Relaxed structures from a DFT study of Si on Al's site next to a vacancy of N in AlN (P63mc)

They can include metastable forms and reference structures, such as a clean host or a free molecule. Learned potentials proposed many of the starting structures, and made any amorphous part.

A periodic cell (Al149N149Si, charge +1, net moment 1 μB), relaxed in HSE06:
299
Lattice="15.5237 0 0 -7.7618 13.4439 0 0 0 14.9044" pbc="T T T"
Al 0.018 1.804 0.004
Al 9.313 1.77 0.012
Al 12.458 1.805 0.02
Al -1.552 4.479 0.001
Al 10.865 4.476 0.004
Al -0.01 7.152 0
Al 9.309 7.168 0
Al 4.636 9.871 0.012
Al 7.756 9.861 0.004
Al -3.126 12.549 0
Al -6.212 12.551 0.001
Al 6.239 12.577 0.02
Si 3.157 12.579 0.054
N 3.158 12.579 1.847
N 0.01 1.799 1.901
N 3.112 1.795 1.895
N 6.221 1.785 1.889
N 9.327 1.786 1.898
N 12.436 1.803 1.906
N -1.547 4.486 1.898
N 1.558 4.488 1.895
N 4.662 4.485 1.894
N 7.766 4.479 1.894
N 10.869 4.479 1.9
N -3.106 7.169 1.896
N 0.003 7.176 1.895
N 3.104 7.185 1.889
N 6.209 7.176 1.894
N 9.313 7.17 1.897
N -4.659 9.86 1.896
N -1.555 9.858 1.888
N 1.553 9.89 1.853
N 4.658 9.874 1.898
N 7.761 9.863 1.9
N -3.099 12.548 1.895
N 0.027 12.534 1.853
N -6.204 12.551 1.898
N 6.226 12.559 1.906
Al 1.562 0.9 2.487
Al 4.662 0.897 2.482
Al 7.77 0.89 2.473
Al 10.888 0.933 2.501
Al 13.989 0.907 2.501
Al 0.007 3.593 2.487
Al 3.109 3.589 2.483
Al 6.213 3.584 2.48
Al 9.316 3.589 2.487
Al 12.427 3.599 2.494
Al -1.551 6.279 2.485
Al 1.555 6.279 2.482
Al 4.657 6.279 2.48
Al 7.761 6.274 2.483
Al 10.865 6.275 2.485
Al -3.108 8.961 2.481
Al -0.002 8.97 2.469
Al 3.103 8.974 2.473
Al 6.213 8.964 2.487
Al 9.314 8.962 2.485
Al -1.547 11.647 2.469
Al -4.653 11.651 2.485
Al 1.567 11.661 2.465
Al 4.699 11.652 2.501
Al 7.777 11.653 2.494
N 1.556 0.898 4.384
N 4.662 0.898 4.378
N 7.768 0.891 4.37
N 10.874 0.896 4.383
N 13.976 0.9 4.392
N 0.003 3.589 4.384
N 3.107 3.587 4.38
N 6.212 3.584 4.377
N 9.316 3.582 4.382
N 12.421 3.587 4.388
N -1.551 6.278 4.381
N 1.555 6.279 4.378
N 4.656 6.278 4.377
N 7.76 6.274 4.38
N 10.866 6.274 4.382
N -3.103 8.964 4.378
N 0.008 8.972 4.367
N 3.103 8.972 4.37
N 6.207 8.967 4.382
N 9.313 8.964 4.382
N -4.654 11.652 4.381
N -1.541 11.655 4.367
N 1.571 11.663 4.357
N 4.659 11.659 4.383
N 7.764 11.654 4.388
Al 0.007 1.798 4.975
Al 3.109 1.795 4.968
Al 6.213 1.792 4.964
Al 9.315 1.793 4.971
Al 12.426 1.798 4.98
Al -1.548 4.486 4.972
Al 1.556 4.485 4.968
Al 4.659 4.483 4.965
Al 7.762 4.482 4.968
Al 10.867 4.483 4.973
Al -3.105 7.171 4.967
Al 0.003 7.175 4.962
Al 3.105 7.175 4.964
Al 6.209 7.171 4.968
Al 9.313 7.17 4.969
Al -4.657 9.859 4.967
Al -1.55 9.861 4.959
Al 1.556 9.866 4.964
Al 4.657 9.86 4.971
Al 7.763 9.86 4.973
Al -3.1 12.549 4.962
Al 0.007 12.548 4.964
Al -6.205 12.55 4.972
Al 3.112 12.553 4.983
Al 6.217 12.553 4.98
N 0 1.794 6.872
N 3.107 1.794 6.865
N 6.213 1.791 6.863
N 9.316 1.789 6.869
N 12.417 1.791 6.876
N -1.553 4.481 6.869
N 1.553 4.484 6.865
N 4.659 4.483 6.864
N 7.763 4.481 6.866
N 10.866 4.48 6.87
N -3.106 7.17 6.864
N 0 7.173 6.86
N 3.105 7.175 6.863
N 6.208 7.172 6.866
N 9.312 7.17 6.866
N -4.659 9.859 6.864
N -1.553 9.86 6.858
N 1.552 9.864 6.862
N 4.655 9.863 6.869
N 7.759 9.86 6.87
N -6.211 12.549 6.869
N -3.103 12.547 6.86
N 0.003 12.546 6.862
N 3.103 12.548 6.875
N 6.207 12.548 6.876
Al 4.658 0.896 7.448
Al -1.554 6.275 7.449
Al 1.552 6.276 7.448
Al -3.107 8.962 7.447
Al -0.003 8.963 7.446
Al -4.658 11.651 7.449
Al -1.555 11.65 7.446
Al 1.554 0.898 7.453
Al 7.762 0.896 7.452
Al 10.866 0.897 7.463
Al 13.973 0.898 7.461
Al 0.002 3.587 7.453
Al 3.106 3.587 7.45
Al 6.209 3.585 7.451
Al 9.313 3.585 7.455
Al 12.419 3.586 7.457
Al 4.657 6.275 7.451
Al 7.76 6.274 7.452
Al 10.865 6.274 7.452
Al 3.104 8.964 7.452
Al 6.208 8.963 7.455
Al 9.313 8.962 7.452
Al 1.55 11.651 7.456
Al 4.656 11.652 7.463
Al 7.762 11.652 7.457
N 4.656 0.896 9.347
N 3.105 3.586 9.349
N -1.557 6.271 9.347
N 1.551 6.275 9.347
N -3.11 8.96 9.346
N -0.006 8.96 9.346
N -1.558 11.649 9.346
N -4.662 11.65 9.347
N 1.551 0.897 9.351
N 7.762 0.895 9.354
N 10.863 0.888 9.367
N 13.968 0.895 9.361
N -0.001 3.585 9.351
N 6.208 3.584 9.35
N 9.312 3.58 9.356
N 12.416 3.579 9.357
N 4.655 6.275 9.35
N 7.758 6.273 9.352
N 10.862 6.271 9.35
N 3.103 8.965 9.354
N 6.203 8.965 9.356
N 9.309 8.962 9.35
N 1.543 11.647 9.357
N 4.647 11.654 9.367
N 7.755 11.653 9.357
Al 0.001 1.794 9.937
Al 3.104 1.794 9.933
Al 6.205 1.793 9.934
Al 9.313 1.791 9.942
Al 12.417 1.79 9.944
Al -1.554 4.479 9.935
Al 1.552 4.481 9.933
Al 4.656 4.482 9.934
Al 7.76 4.481 9.936
Al 10.864 4.48 9.937
Al -3.109 7.167 9.932
Al -0.005 7.165 9.93
Al 3.102 7.168 9.934
Al 6.207 7.17 9.936
Al 9.311 7.169 9.935
Al -4.662 9.858 9.932
Al -1.561 9.855 9.929
Al 1.544 9.851 9.925
Al 4.654 9.86 9.942
Al 7.759 9.858 9.937
Al -6.213 12.549 9.935
Al -3.112 12.547 9.93
Al -0.012 12.546 9.925
Al 3.09 12.54 9.944
Al 6.205 12.548 9.944
N -0.002 1.792 11.836
N 3.104 1.793 11.832
N 6.21 1.79 11.835
N -1.557 4.474 11.834
N 1.552 4.482 11.832
N 4.658 4.483 11.835
N 7.763 4.477 11.837
N 10.863 4.476 11.837
N -3.111 7.164 11.831
N -0.007 7.162 11.828
N 3.102 7.173 11.835
N 6.206 7.174 11.837
N 9.31 7.168 11.834
N 1.54 9.843 11.834
N -4.666 9.858 11.831
N -1.564 9.853 11.827
N 7.755 9.86 11.837
N -6.219 12.549 11.834
N -3.116 12.546 11.828
N -0.021 12.546 11.834
N 9.32 1.781 11.851
N 12.408 1.778 11.851
N 4.649 9.871 11.851
N 3.063 12.524 11.871
N 6.191 12.547 11.851
Al 1.553 0.897 12.419
Al 4.653 0.894 12.415
Al 7.757 0.894 12.411
Al 10.863 0.878 12.422
Al 13.976 0.9 12.424
Al 0.001 3.586 12.419
Al 3.105 3.586 12.417
Al 6.208 3.584 12.418
Al 9.314 3.582 12.421
Al 12.415 3.582 12.419
Al -1.56 6.267 12.416
Al 1.547 6.273 12.415
Al 4.654 6.274 12.418
Al 7.759 6.273 12.419
Al 10.861 6.27 12.419
Al -0.023 8.948 12.414
Al -3.118 8.956 12.415
Al 3.1 8.961 12.411
Al 6.206 8.965 12.421
Al 9.307 8.961 12.419
Al -4.668 11.649 12.416
Al -1.577 11.64 12.414
Al 1.497 11.62 12.405
Al 4.639 11.659 12.422
Al 7.756 11.651 12.419
N 1.558 0.898 14.318
N 4.66 0.893 14.314
N 7.786 0.851 14.309
N 13.986 0.906 14.324
N 0.003 3.59 14.318
N 3.108 3.588 14.316
N 6.215 3.574 14.317
N 9.322 3.556 14.322
N 12.415 3.575 14.32
N -1.563 6.264 14.315
N 1.55 6.279 14.314
N 4.649 6.286 14.317
N 7.755 6.271 14.318
N 10.858 6.265 14.318
N -0.032 8.934 14.309
N -3.122 8.953 14.313
N 3.077 9.008 14.309
N 6.187 8.985 14.322
N 9.301 8.961 14.318
N -4.671 11.648 14.315
N -1.594 11.639 14.309
N 7.75 11.654 14.32
N 10.905 0.824 14.364
N 4.613 11.723 14.364
Al 3.111 1.796 14.902
Al 6.215 1.777 14.898
Al 1.558 4.486 14.902
Al 4.66 4.484 14.901
Al 7.765 4.475 14.903
Al -3.114 7.163 14.902
Al 3.093 7.184 14.898
Al 6.204 7.177 14.903
Al -1.575 9.847 14.896
Al -4.668 9.856 14.902
Al 1.494 9.876 14.86
Al -0.015 12.49 14.86

A periodic cell (Al149N149Si), relaxed in HSE06:
299
Lattice="15.5237 0 0 -7.7618 13.4439 0 0 0 14.9044" pbc="T T T"
Al -0.009 1.788 0
Al 3.104 1.791 0.001
Al 6.217 1.788 0
Al 9.33 1.754 -0.001
Al -1.559 4.471 0.001
Al 1.55 4.482 0.001
Al 4.658 4.482 0.001
Al 7.768 4.471 0.001
Al 10.866 4.471 0.002
Al -3.105 7.17 0.003
Al 0.005 7.181 0.001
Al 3.104 7.18 0
Al 6.203 7.181 0.001
Al 9.313 7.17 0.003
Al -4.658 9.86 0.003
Al -1.543 9.865 0.002
Al 4.631 9.893 -0.001
Al 7.752 9.865 0.002
Al -6.222 12.548 0.001
Al -3.093 12.548 0.001
N 9.354 1.736 1.899
N 12.378 1.736 1.899
N -0.016 1.784 1.9
N 3.104 1.79 1.899
N 6.225 1.784 1.899
N -1.564 4.468 1.898
N 1.549 4.483 1.899
N 4.659 4.483 1.899
N 7.772 4.468 1.898
N 10.866 4.471 1.898
N -3.105 7.17 1.899
N 0.006 7.187 1.898
N 3.104 7.189 1.899
N 6.203 7.187 1.898
N 9.314 7.17 1.899
N -4.657 9.859 1.899
N -1.543 9.865 1.898
N 1.582 9.923 1.898
N 4.627 9.923 1.899
N 7.752 9.865 1.898
N -6.227 12.545 1.898
N -3.088 12.545 1.898
N 0.069 12.542 1.898
N 6.14 12.542 1.899
Al 1.546 0.895 2.484
Al 4.663 0.895 2.484
Al 7.781 0.885 2.495
Al 13.952 0.885 2.495
Al -0.005 3.581 2.484
Al 3.104 3.585 2.484
Al 6.213 3.581 2.484
Al 9.327 3.555 2.484
Al 12.405 3.555 2.484
Al -1.551 6.273 2.48
Al 1.554 6.28 2.484
Al 4.655 6.28 2.484
Al 7.76 6.273 2.48
Al 10.866 6.268 2.484
Al -3.1 8.966 2.484
Al 0.019 8.99 2.484
Al 3.104 8.985 2.495
Al 6.19 8.99 2.484
Al 9.309 8.966 2.484
Al -4.657 11.653 2.48
Al -1.52 11.655 2.484
Al 7.729 11.655 2.484
Al 10.867 0.774 2.57
Al 1.66 11.714 2.567
Al 4.55 11.714 2.569
N 1.552 0.897 4.381
N 4.656 0.897 4.381
N 7.762 0.896 4.391
N 13.97 0.896 4.392
N 0 3.585 4.381
N 3.104 3.585 4.382
N 6.208 3.585 4.381
N 9.31 3.586 4.38
N 12.423 3.586 4.38
N -1.552 6.274 4.377
N 1.553 6.274 4.381
N 4.656 6.274 4.381
N 7.761 6.274 4.378
N 10.866 6.273 4.381
N -3.104 8.964 4.381
N 0.001 8.959 4.38
N 3.104 8.964 4.391
N 6.208 8.959 4.38
N 9.312 8.964 4.381
N -4.657 11.653 4.377
N -1.556 11.655 4.38
N 7.764 11.655 4.38
N 10.866 0.944 4.465
N 1.512 11.629 4.463
N 4.697 11.628 4.465
Al 3.105 12.548 4.923
Al 0.001 1.794 4.969
Al 3.104 1.793 4.968
Al 6.207 1.794 4.969
Al 9.305 1.806 4.996
Al 12.427 1.806 4.996
Al -1.552 4.484 4.965
Al 1.552 4.482 4.968
Al 4.657 4.482 4.968
Al 7.76 4.484 4.965
Al 10.866 4.478 4.966
Al -3.105 7.17 4.966
Al -0.001 7.169 4.965
Al 3.104 7.169 4.969
Al 6.21 7.169 4.965
Al 9.313 7.17 4.966
Al 1.545 9.846 4.995
Al 4.664 9.845 4.996
Al -4.657 9.86 4.966
Al -1.55 9.861 4.966
Al 7.759 9.861 4.966
Al -6.208 12.548 4.965
Al -3.107 12.548 4.965
Al -0.016 12.549 4.995
Al 6.225 12.549 4.996
N 0.006 1.796 6.867
N 3.104 1.793 6.866
N 6.203 1.796 6.867
N 9.3 1.803 6.886
N 12.432 1.803 6.886
N -1.551 4.484 6.865
N 1.552 4.481 6.866
N 4.656 4.481 6.866
N 7.76 4.484 6.865
N 10.866 4.483 6.865
N -3.105 7.17 6.866
N -0.002 7.168 6.865
N 3.104 7.163 6.867
N 6.211 7.168 6.865
N 9.314 7.17 6.866
N 1.55 9.843 6.886
N 4.658 9.843 6.886
N -4.658 9.859 6.866
N -1.554 9.859 6.865
N 7.762 9.859 6.865
N -6.207 12.548 6.865
N -3.108 12.548 6.865
N 3.104 12.548 6.86
N -0.015 12.555 6.886
N 6.224 12.555 6.886
Al 10.866 0.898 7.429
Al 1.551 11.651 7.429
Al 4.658 11.651 7.429
Al 1.554 0.896 7.453
Al 4.655 0.896 7.453
Al 7.752 0.902 7.459
Al 13.98 0.902 7.459
Al 0 3.587 7.453
Al 3.104 3.585 7.453
Al 6.208 3.587 7.453
Al 9.312 3.593 7.457
Al 12.421 3.593 7.457
Al -1.553 6.274 7.453
Al 1.551 6.273 7.453
Al 4.658 6.273 7.453
Al 7.762 6.274 7.454
Al 10.866 6.275 7.452
Al -3.106 8.963 7.452
Al -0.006 8.957 7.457
Al 3.104 8.952 7.459
Al 6.215 8.957 7.457
Al 9.315 8.963 7.452
Al -1.56 11.65 7.457
Al 7.769 11.65 7.457
Al -4.657 11.652 7.454
N 10.866 0.905 9.332
N 1.544 11.647 9.332
N 4.664 11.647 9.332
N 1.553 0.896 9.353
N 4.655 0.896 9.353
N 7.754 0.901 9.351
N 13.978 0.901 9.351
N -0.001 3.587 9.353
N 3.104 3.585 9.353
N 6.209 3.587 9.353
N 9.313 3.594 9.352
N 12.419 3.594 9.352
N -1.553 6.274 9.354
N 1.55 6.273 9.353
N 4.658 6.273 9.353
N 7.762 6.274 9.354
N 10.866 6.276 9.352
N -3.107 8.962 9.352
N -0.008 8.958 9.352
N 3.104 8.955 9.351
N 6.217 8.958 9.352
N 9.315 8.962 9.352
N -1.561 11.648 9.352
N 7.77 11.648 9.352
N -4.658 11.651 9.354
Al 0.003 1.795 9.938
Al 3.104 1.793 9.939
Al 6.206 1.795 9.938
Al 9.311 1.797 9.916
Al 12.421 1.797 9.916
Al -1.552 4.483 9.941
Al 1.552 4.482 9.939
Al 4.657 4.482 9.939
Al 7.761 4.483 9.941
Al 10.866 4.485 9.94
Al -3.105 7.171 9.939
Al -0.002 7.169 9.941
Al 3.104 7.167 9.938
Al 6.21 7.169 9.941
Al 9.314 7.171 9.939
Al -4.658 9.859 9.939
Al -1.555 9.858 9.939
Al 1.55 9.854 9.916
Al 4.659 9.855 9.916
Al 7.764 9.858 9.94
Al -6.208 12.548 9.941
Al -3.107 12.548 9.941
Al -0.006 12.549 9.916
Al 3.104 12.548 9.878
Al 6.214 12.548 9.916
N 0.001 1.794 11.836
N 3.104 1.792 11.838
N 6.207 1.794 11.836
N 9.31 1.794 11.814
N 12.422 1.793 11.814
N -1.554 4.481 11.841
N 1.552 4.482 11.838
N 4.657 4.482 11.838
N 7.763 4.481 11.841
N 10.866 4.48 11.839
N -3.105 7.17 11.839
N -0.001 7.172 11.841
N 3.104 7.169 11.836
N 6.209 7.172 11.841
N 9.314 7.17 11.839
N -4.658 9.859 11.839
N -1.552 9.86 11.839
N 1.553 9.855 11.813
N 4.655 9.855 11.814
N 7.76 9.86 11.839
N -6.211 12.547 11.841
N -3.104 12.547 11.841
N 3.104 12.548 11.761
N -0.003 12.551 11.813
N 6.212 12.551 11.814
Al 10.866 0.885 12.344
Al 1.562 11.657 12.343
Al 4.646 11.657 12.344
Al 1.551 0.897 12.424
Al 4.657 0.897 12.423
Al 7.763 0.896 12.408
Al 13.969 0.896 12.408
Al 0 3.585 12.423
Al 3.104 3.585 12.423
Al 6.209 3.585 12.423
Al 9.316 3.577 12.419
Al 12.417 3.577 12.419
Al -1.553 6.274 12.425
Al 1.552 6.274 12.423
Al 4.656 6.274 12.423
Al 7.761 6.274 12.426
Al 10.866 6.272 12.424
Al -3.104 8.964 12.424
Al 0.006 8.968 12.419
Al 3.104 8.965 12.408
Al 6.203 8.969 12.419
Al 9.312 8.964 12.424
Al -4.658 11.652 12.425
Al -1.545 11.654 12.419
Al 7.753 11.654 12.419
N 10.866 0.817 14.238
N 1.619 11.691 14.237
N 4.588 11.691 14.238
N 1.548 0.896 14.321
N 4.66 0.896 14.321
N 7.769 0.892 14.309
N 13.963 0.892 14.309
N -0.002 3.582 14.321
N 3.104 3.585 14.321
N 6.211 3.582 14.321
N 9.322 3.556 14.323
N 12.41 3.556 14.322
N -1.551 6.273 14.325
N 1.553 6.277 14.321
N 4.655 6.277 14.321
N 7.759 6.273 14.325
N 10.866 6.268 14.323
N -3.1 8.966 14.323
N 0.02 8.985 14.322
N 3.104 8.972 14.309
N 6.188 8.985 14.322
N 9.308 8.966 14.323
N -4.658 11.654 14.325
N -1.524 11.659 14.322
N 7.732 11.659 14.322
Al 12.402 1.754 14.903
Al 1.577 9.893 14.902
Si 3.103 12.547 14.881
Al 0.041 12.553 14.902
Al 6.167 12.553 14.903

A periodic cell (Al149N149Si, charge -1, net moment 1 μB), relaxed in HSE06:
299
Lattice="15.5237 0 0 -7.7618 13.4439 0 0 0 14.9044" pbc="T T T"
Al 9.346 1.744 0.014
Al -0.008 1.786 0.006
Al 3.109 1.788 0.005
Al 6.228 1.782 0.009
Al 12.412 1.757 0.019
Al -1.558 4.473 0.004
Al 1.553 4.481 0.006
Al 4.663 4.48 0.005
Al 7.775 4.466 0.006
Al 10.871 4.47 0.007
Al -3.104 7.17 0.006
Al 0.005 7.18 0.004
Al 3.107 7.181 0.006
Al 6.207 7.179 0.003
Al 9.314 7.17 0.005
Al -4.657 9.86 0.005
Al -1.54 9.861 0.007
Al 1.579 9.883 0.019
Al 4.64 9.885 0.003
Al 7.752 9.865 0
Al -6.219 12.546 0.003
Al -3.085 12.544 0.006
Al 0.058 12.545 0.014
Si 3.191 12.498 0.043
Al 6.179 12.55 0.003
N 9.371 1.74 1.908
N -0.01 1.786 1.902
N 3.111 1.787 1.902
N 6.237 1.776 1.907
N 12.422 1.832 1.901
N -1.551 4.489 1.899
N 1.554 4.48 1.902
N 4.665 4.479 1.902
N 7.776 4.468 1.901
N 10.866 4.487 1.903
N -3.109 7.173 1.903
N -0.006 7.165 1.899
N 3.105 7.182 1.902
N 6.206 7.184 1.899
N 9.311 7.175 1.9
N 1.52 9.837 1.901
N -4.663 9.86 1.9
N -1.558 9.857 1.903
N 4.635 9.908 1.883
N 7.753 9.864 1.894
N -6.223 12.544 1.899
N -3.086 12.542 1.901
N 0.074 12.525 1.908
N 6.155 12.542 1.883
Al 4.376 11.813 2.449
Al 1.544 0.894 2.483
Al 4.671 0.892 2.486
Al 7.807 0.87 2.5
Al 13.934 0.88 2.485
Al -0.005 3.581 2.484
Al 3.108 3.583 2.485
Al 6.221 3.576 2.486
Al 9.335 3.553 2.487
Al 12.419 3.594 2.493
Al -1.555 6.275 2.486
Al 1.554 6.281 2.484
Al 4.656 6.282 2.483
Al 7.758 6.274 2.481
Al 10.86 6.276 2.489
Al -3.11 8.967 2.488
Al -0.008 8.958 2.493
Al 3.1 9.004 2.485
Al 6.177 9.003 2.477
Al 9.301 8.971 2.484
Al -1.514 11.65 2.487
Al -4.659 11.654 2.481
Al 7.711 11.659 2.477
Al 10.938 0.792 2.573
Al 1.68 11.642 2.573
N 1.552 0.899 4.381
N 4.656 0.897 4.384
N 7.761 0.897 4.399
N 13.967 0.906 4.389
N 0 3.589 4.384
N 3.105 3.585 4.384
N 6.208 3.585 4.384
N 9.306 3.596 4.385
N 12.423 3.606 4.392
N -1.557 6.277 4.386
N 1.549 6.273 4.384
N 4.655 6.273 4.381
N 7.757 6.278 4.38
N 10.861 6.279 4.387
N -0.015 8.949 4.392
N -3.112 8.965 4.387
N 3.095 8.961 4.389
N 6.202 8.963 4.377
N 9.307 8.967 4.382
N 4.671 11.643 4.42
N -4.663 11.654 4.38
N -1.566 11.653 4.385
N 7.758 11.658 4.377
N 10.862 0.973 4.487
N 1.484 11.618 4.487
Al 3.091 12.556 4.879
Al -0.004 1.793 4.964
Al 3.103 1.792 4.967
Al 6.209 1.793 4.971
Al 9.303 1.813 4.999
Al 12.426 1.816 4.995
Al -1.551 4.488 4.973
Al 1.552 4.482 4.968
Al 4.657 4.483 4.967
Al 7.758 4.488 4.967
Al 10.863 4.483 4.972
Al -3.109 7.173 4.971
Al -0.005 7.166 4.973
Al 3.103 7.174 4.964
Al 6.204 7.177 4.96
Al 9.308 7.175 4.967
Al 1.536 9.841 4.995
Al -4.664 9.862 4.967
Al -1.556 9.861 4.972
Al 4.65 9.873 4.959
Al 7.749 9.867 4.958
Al -6.218 12.549 4.96
Al -3.112 12.547 4.967
Al -0.023 12.547 4.999
Al 6.194 12.547 4.959
N 3.096 12.553 6.846
N 0.006 1.798 6.865
N 3.104 1.794 6.868
N 6.201 1.798 6.871
N 9.292 1.809 6.893
N 12.434 1.81 6.889
N -1.55 4.487 6.873
N 1.553 4.481 6.868
N 4.656 4.481 6.868
N 7.757 4.487 6.869
N 10.863 4.486 6.873
N -3.107 7.172 6.871
N -0.004 7.165 6.873
N 3.103 7.162 6.865
N 6.208 7.169 6.862
N 9.311 7.173 6.868
N 1.545 9.838 6.889
N 4.654 9.847 6.867
N -4.661 9.861 6.868
N -1.558 9.86 6.873
N 7.76 9.86 6.86
N -6.209 12.55 6.862
N -3.112 12.549 6.869
N -0.025 12.559 6.893
N 6.218 12.557 6.867
Al 1.552 0.897 7.45
Al 10.864 0.898 7.415
Al 13.977 0.9 7.448
Al 4.656 6.274 7.45
Al 3.104 8.956 7.448
Al 6.207 8.963 7.442
Al 9.309 8.966 7.449
Al 1.55 11.653 7.415
Al 4.648 11.657 7.408
Al 7.76 11.654 7.442
Al 4.654 0.897 7.455
Al 7.751 0.903 7.465
Al 0 3.587 7.453
Al 3.104 3.585 7.453
Al 6.208 3.588 7.455
Al 9.309 3.594 7.462
Al 12.42 3.594 7.46
Al -1.554 6.275 7.458
Al 1.551 6.273 7.453
Al 7.758 6.277 7.453
Al 10.863 6.277 7.455
Al -3.109 8.964 7.455
Al -0.007 8.958 7.46
Al -4.662 11.653 7.453
Al -1.563 11.652 7.462
N 10.866 0.905 9.325
N 13.978 0.902 9.344
N 3.103 8.954 9.344
N 6.216 8.957 9.34
N 9.315 8.962 9.35
N 1.545 11.648 9.325
N 4.663 11.648 9.32
N 7.77 11.649 9.34
N 1.555 0.896 9.351
N 4.657 0.896 9.356
N 7.756 0.9 9.359
N 0.001 3.587 9.354
N 3.106 3.585 9.354
N 6.21 3.586 9.356
N 9.313 3.593 9.359
N 12.419 3.594 9.357
N -1.554 6.275 9.358
N 1.551 6.272 9.354
N 4.658 6.272 9.351
N 7.762 6.273 9.354
N 10.865 6.277 9.355
N -3.108 8.963 9.355
N -0.008 8.958 9.357
N -1.56 11.648 9.359
N -4.657 11.652 9.354
Al 0.002 1.793 9.936
Al 3.105 1.792 9.94
Al 6.209 1.793 9.944
Al 9.317 1.793 9.923
Al 12.418 1.792 9.917
Al -1.552 4.482 9.942
Al 1.553 4.481 9.94
Al 4.658 4.482 9.94
Al 7.762 4.482 9.945
Al 10.866 4.484 9.942
Al -3.106 7.171 9.941
Al 0 7.169 9.942
Al 3.105 7.168 9.936
Al 6.21 7.171 9.936
Al 9.313 7.171 9.939
Al -4.659 9.86 9.939
Al -1.555 9.858 9.942
Al 1.552 9.86 9.917
Al 4.658 9.855 9.904
Al 7.761 9.859 9.93
Al -6.21 12.547 9.936
Al -3.105 12.547 9.945
Al 0.001 12.545 9.923
Al 3.104 12.548 9.874
Al 6.214 12.549 9.904
N 0.004 1.793 11.834
N 3.108 1.791 11.839
N 6.214 1.79 11.842
N 9.32 1.787 11.823
N 12.42 1.789 11.817
N -1.552 4.48 11.841
N 1.554 4.48 11.839
N 4.66 4.479 11.839
N 7.767 4.477 11.845
N 10.867 4.48 11.84
N -3.105 7.17 11.839
N 0.002 7.171 11.841
N 3.106 7.167 11.833
N 6.212 7.168 11.836
N 9.315 7.17 11.838
N 4.659 9.847 11.797
N -4.656 9.859 11.838
N -1.551 9.859 11.84
N 1.556 9.86 11.817
N 7.762 9.859 11.829
N -6.206 12.547 11.836
N -3.099 12.546 11.845
N 0.008 12.546 11.823
N 3.111 12.544 11.759
N 6.22 12.552 11.797
Al 4.659 11.651 12.328
Al 1.553 0.896 12.425
Al 4.662 0.895 12.429
Al 7.771 0.891 12.419
Al 10.873 0.87 12.376
Al 13.971 0.893 12.409
Al 0.001 3.583 12.426
Al 3.107 3.584 12.426
Al 6.213 3.582 12.429
Al 9.321 3.572 12.425
Al 12.418 3.574 12.421
Al -1.552 6.273 12.426
Al 1.555 6.274 12.426
Al 4.658 6.274 12.425
Al 7.763 6.272 12.427
Al 10.867 6.271 12.426
Al -3.102 8.964 12.426
Al 0.009 8.969 12.421
Al 3.108 8.965 12.409
Al 6.205 8.966 12.414
Al 9.312 8.964 12.422
Al -4.655 11.652 12.427
Al -1.537 11.652 12.425
Al 1.578 11.659 12.376
Al 7.756 11.654 12.414
N 4.632 11.666 14.202
N 10.878 0.791 14.276
N 1.553 0.896 14.321
N 4.667 0.894 14.326
N 7.779 0.887 14.318
N 13.969 0.893 14.304
N 0 3.582 14.323
N 3.108 3.583 14.323
N 6.216 3.578 14.326
N 9.329 3.55 14.327
N 12.412 3.561 14.317
N -1.552 6.274 14.322
N 1.555 6.275 14.323
N 4.658 6.273 14.321
N 7.763 6.267 14.325
N 10.866 6.268 14.323
N -3.1 8.966 14.323
N 0.018 8.981 14.317
N 3.107 8.966 14.304
N 6.198 8.974 14.311
N 9.311 8.965 14.32
N -4.651 11.654 14.325
N -1.515 11.656 14.327
N 1.649 11.695 14.276
N 7.746 11.656 14.311
